Relaxed structures: Fm-3m Cu(110) on Pnma Ni2Ge(100)

6 cells of Cu(110) on 2 of Ni2Ge(100), with [001] along [001]; the film is strained by +0.4% and +0.0% in the plane and +0.0% along its normal. The learned potential PET-MAD placed the film on the substrate, for up to three pairs of terminations. DFT then relaxed up to 6 Å on each side of the interface, with the rest of the substrate held and the rest of the film rigid, and the same atoms of each slab alone.

The interface (Cu60Ge20Ni40), relaxed in r2SCAN+rVV10:
120
Lattice="0 7.1651 0 -7.5734 0 0 0 0 38.4" pbc="T T F"
Ni -6.625 4.961 7.093
Ni -2.838 4.961 7.093
Ge -6.623 2.664 7.562
Ge -2.836 2.664 7.562
Ge -4.731 6.236 7.551
Ge -0.945 6.236 7.551
Ni -6.624 0.337 7.77
Ni -2.838 0.337 7.77
Ni -4.731 3.946 8.301
Ni -0.944 3.946 8.301
Ni -4.731 1.528 8.883
Ni -0.944 1.528 8.883
Ni -6.623 5.56 9.429
Ni -2.836 5.56 9.429
Ni -6.625 3.068 9.967
Ni -2.838 3.068 9.967
Ge -6.624 0.721 10.135
Ge -2.838 0.721 10.135
Ge -4.731 4.358 10.575
Ge -0.945 4.358 10.575
Ni -4.731 6.694 10.799
Ni -0.944 6.694 10.799
Ni -4.735 2.033 11.426
Ni -0.948 2.033 11.426
Ni -6.626 5.095 11.899
Ni -2.839 5.095 11.899
Ni -6.627 0.43 12.507
Ni -2.84 0.43 12.507
Ge -6.627 2.772 12.702
Ge -2.84 2.772 12.702
Ge -4.733 6.354 13.101
Ge -0.947 6.354 13.101
Ni -4.733 4.013 13.296
Ni -0.947 4.013 13.296
Ni -4.756 1.49 13.956
Ni -0.925 1.49 13.956
Ni -6.627 5.701 14.411
Ni -2.84 5.651 14.39
Ni -6.628 3.141 14.976
Ni -2.841 3.139 15.039
Ge -2.841 0.792 15.188
Ge -6.628 0.816 15.372
Ge -4.769 4.362 15.659
Ge -0.914 4.362 15.659
Ni -4.731 6.709 15.863
Ni -0.951 6.709 15.863
Ni -4.797 2.074 16.447
Ni -0.887 2.074 16.447
Ni -2.842 5.144 16.874
Ni -6.629 5.163 16.943
Ni -2.843 0.431 17.463
Ni -6.63 0.453 17.722
Ge -2.843 2.768 17.74
Ni -4.706 4.056 18.147
Ni -0.979 4.056 18.145
Ge -6.63 2.747 18.249
Ge -4.672 6.359 18.215
Ge -1.014 6.358 18.214
Ni -4.571 1.576 18.924
Ni -1.117 1.576 18.925
Cu -2.849 3.402 20.105
Cu -2.849 7.109 20.07
Cu -5.396 3.467 20.358
Cu -0.302 3.469 20.359
Cu -5.429 6.982 20.356
Cu -0.272 6.98 20.36
Cu -4.109 1.654 21.445
Cu -1.594 1.655 21.445
Cu -4.087 5.231 21.426
Cu -1.616 5.23 21.428
Cu -6.639 1.644 21.495
Cu -6.637 5.215 21.578
Cu -2.854 3.447 22.691
Cu -2.854 7.022 22.673
Cu -5.373 3.434 22.781
Cu -0.336 3.434 22.781
Cu -5.374 7.024 22.774
Cu -0.335 7.024 22.775
Cu -6.643 1.649 24.018
Cu -4.106 1.646 23.99
Cu -1.607 1.646 23.989
Cu -4.114 5.231 23.997
Cu -1.598 5.231 23.998
Cu -6.643 5.231 24.052
Cu -2.857 3.44 25.246
Cu -2.857 7.017 25.24
Cu -5.378 3.435 25.268
Cu -0.337 3.434 25.268
Cu -5.38 7.027 25.265
Cu -0.335 7.027 25.265
Cu -6.645 1.648 26.536
Cu -4.12 1.648 26.536
Cu -1.596 1.648 26.536
Cu -6.645 5.231 26.536
Cu -4.12 5.231 26.536
Cu -1.596 5.231 26.536
Cu -5.381 3.439 27.771
Cu -2.857 3.439 27.771
Cu -0.332 3.439 27.771
Cu -5.381 7.022 27.771
Cu -2.857 7.022 27.771
Cu -0.332 7.022 27.771
Cu -6.639 1.648 29.003
Cu -4.115 1.648 29.003
Cu -1.591 1.648 29.003
Cu -6.639 5.231 29.003
Cu -4.115 5.231 29.003
Cu -1.591 5.231 29.003
Cu -5.378 3.438 30.3
Cu -2.854 3.438 30.3
Cu -0.329 3.438 30.3
Cu -5.378 7.02 30.3
Cu -2.854 7.02 30.3
Cu -0.329 7.02 30.3
Cu -6.641 1.646 31.43
Cu -4.116 1.646 31.43
Cu -1.592 1.646 31.43
Cu -6.641 5.229 31.43
Cu -4.116 5.229 31.43
Cu -1.592 5.229 31.43

The strained slab of Fm-3m Cu(110) alone (Cu60), relaxed in r2SCAN+rVV10:
60
Lattice="0 7.1651 0 -7.5734 0 0 0 0 25.6" pbc="T T F"
Cu -5.388 3.473 7.199
Cu -2.864 3.473 7.199
Cu -0.339 3.473 7.199
Cu -5.388 7.055 7.199
Cu -2.864 7.055 7.199
Cu -0.339 7.055 7.199
Cu -6.65 1.681 8.326
Cu -4.126 1.681 8.326
Cu -1.602 1.681 8.326
Cu -6.65 5.264 8.326
Cu -4.126 5.264 8.326
Cu -1.602 5.264 8.326
Cu -5.388 3.473 9.636
Cu -2.864 3.473 9.636
Cu -0.34 3.473 9.636
Cu -5.388 7.055 9.636
Cu -2.864 7.055 9.636
Cu -0.34 7.055 9.636
Cu -6.651 1.681 10.884
Cu -4.127 1.681 10.884
Cu -1.602 1.681 10.884
Cu -6.651 5.264 10.884
Cu -4.127 5.264 10.884
Cu -1.602 5.264 10.884
Cu -5.39 3.473 12.146
Cu -2.865 3.473 12.146
Cu -0.341 3.473 12.146
Cu -5.39 7.055 12.146
Cu -2.865 7.055 12.146
Cu -0.341 7.055 12.146
Cu -6.653 1.681 13.422
Cu -4.128 1.681 13.422
Cu -1.604 1.681 13.422
Cu -6.653 5.264 13.422
Cu -4.128 5.264 13.422
Cu -1.604 5.264 13.422
Cu -5.389 3.473 14.657
Cu -2.865 3.473 14.657
Cu -0.34 3.473 14.657
Cu -5.389 7.055 14.657
Cu -2.865 7.055 14.657
Cu -0.34 7.055 14.657
Cu -6.648 1.682 15.89
Cu -4.123 1.682 15.89
Cu -1.599 1.682 15.89
Cu -6.648 5.264 15.89
Cu -4.123 5.264 15.89
Cu -1.599 5.264 15.89
Cu -5.386 3.471 17.186
Cu -2.862 3.471 17.186
Cu -0.337 3.471 17.186
Cu -5.386 7.053 17.186
Cu -2.862 7.053 17.186
Cu -0.337 7.053 17.186
Cu -6.649 1.679 18.317
Cu -4.125 1.679 18.317
Cu -1.6 1.679 18.317
Cu -6.649 5.262 18.317
Cu -4.125 5.262 18.317
Cu -1.6 5.262 18.317
